Relaxed structures: P6/mmm LaCu2(10-11) on Pm-3m NiAl(110)

2 cells of LaCu2(10-11) on 4 of NiAl(110), with [11-2-3] along [001]; the film is strained by +2.7% and −1.8% in the plane and −0.4% along its normal. The learned potential PET-MAD placed the film on the substrate, for up to three pairs of terminations. DFT then relaxed up to 6 Å on each side of the interface, with the rest of the substrate held and the rest of the film rigid, and the same atoms of each slab alone.

The interface (24 Al, 20 Cu, 10 La and 24 Ni atoms), relaxed in r2SCAN+rVV10:
78
Lattice="-5.7145 0 0 -2.8572 -8.0815 0 0 0 38.4" pbc="T T F"
Al -7.144 -8.078 7.593
Al -4.286 -8.078 7.593
Al -4.286 -4.037 7.593
Al -1.429 -4.037 7.593
Ni -5.715 -6.059 7.731
Ni -2.857 -6.059 7.731
Ni -5.715 -2.018 7.731
Ni -2.857 -2.018 7.731
Al -7.144 -6.061 9.654
Al -4.287 -6.061 9.654
Ni -5.715 -4.041 9.708
Ni -2.858 -4.041 9.708
Al -4.287 -2.02 9.654
Al -1.429 -2.02 9.654
Ni -2.858 0 9.708
Ni -0.001 0 9.708
Ni -5.714 -6.061 11.677
Ni -2.857 -6.061 11.677
Al -4.286 -4.041 11.685
Al -1.429 -4.041 11.685
Ni -5.714 -2.021 11.677
Ni -2.857 -2.021 11.677
Al -4.286 0 11.685
Al -1.429 0 11.685
Al -7.147 -6.069 13.715
Al -4.28 -6.069 13.729
Ni -5.711 -4.05 13.698
Ni -2.86 -4.041 13.673
Al -4.283 -2.019 13.708
Al -1.429 -2.018 13.702
Ni -5.715 -0.003 13.711
Ni -2.855 0 13.718
Ni -5.736 -6.065 15.75
Al -4.258 -4.054 15.707
Al -1.455 -4.043 15.691
Ni -5.717 -2.034 15.717
Ni -2.849 -2.018 15.738
Al -4.286 -0.007 15.744
Al -4.281 -8.079 15.751
Ni -2.828 -6.068 15.789
Ni -5.748 -4.055 17.573
Ni -2.818 -4.008 17.694
Ni -2.854 -0.004 17.71
Ni -0.001 -0.001 17.723
Al -4.297 -6.022 17.774
Al -4.282 -2.079 17.753
Al -1.419 -2.015 17.815
Al -7.126 -6.09 17.966
Cu -4.313 -0.685 19.711
Cu -2.969 -5.1 19.796
Cu -2.792 -2.611 20.035
La -5.701 -3.833 20.325
La -4.271 -7.892 20.43
Cu -7.08 -6.627 20.682
Cu -1.413 -2.128 22.394
Cu -5.608 -6.12 22.548
La -2.712 -4.938 22.898
La -4.132 -0.945 22.899
Cu -4.125 -7.891 23.433
Cu -5.573 -3.792 23.397
Cu -8.193 -7.168 25.101
Cu -3.907 -3.127 25.101
La -5.288 -6.006 25.547
La -1.002 -1.965 25.547
Cu -2.386 -4.845 25.992
Cu -3.815 -0.804 25.992
Cu -6.5 -4.196 27.797
Cu -2.214 -0.155 27.797
La -7.863 -7.055 28.108
La -3.577 -3.014 28.108
Cu -4.976 -5.918 28.728
Cu -0.69 -1.877 28.728
Cu -3.183 -5.165 30.322
Cu -4.612 -1.124 30.322
La -4.545 -8.068 30.802
La -5.974 -4.027 30.802
Cu -7.302 -6.855 30.95
Cu -3.016 -2.814 30.95

The strained slab of P6/mmm LaCu2(10-11) alone (20 Cu and 10 La atoms), relaxed in r2SCAN+rVV10:
30
Lattice="-5.7145 0 0 -2.8572 -8.0815 0 0 0 24" pbc="T T F"
Cu -2.974 -5.156 6.536
Cu -4.402 -1.115 6.535
La -4.306 -8.002 6.761
La -5.736 -3.961 6.761
Cu -7.124 -6.86 7.168
Cu -2.838 -2.819 7.169
Cu -5.439 -6.122 8.835
Cu -1.153 -2.082 8.835
La -2.586 -4.96 9.407
La -4.014 -0.918 9.407
Cu -3.982 -7.858 9.787
Cu -5.411 -3.817 9.787
Cu -8.102 -7.162 11.562
Cu -3.816 -3.121 11.562
La -5.197 -5.999 12.009
La -0.911 -1.959 12.009
Cu -2.295 -4.839 12.454
Cu -3.723 -0.798 12.454
Cu -6.409 -4.19 14.258
Cu -2.123 -0.149 14.258
La -7.772 -7.049 14.569
La -3.486 -3.008 14.569
Cu -4.885 -5.912 15.189
Cu -6.314 -1.871 15.189
Cu -3.092 -5.159 16.784
Cu -4.521 -1.118 16.784
La -4.454 -8.061 17.263
La -5.883 -4.021 17.263
Cu -7.211 -6.849 17.412
Cu -2.925 -2.808 17.412
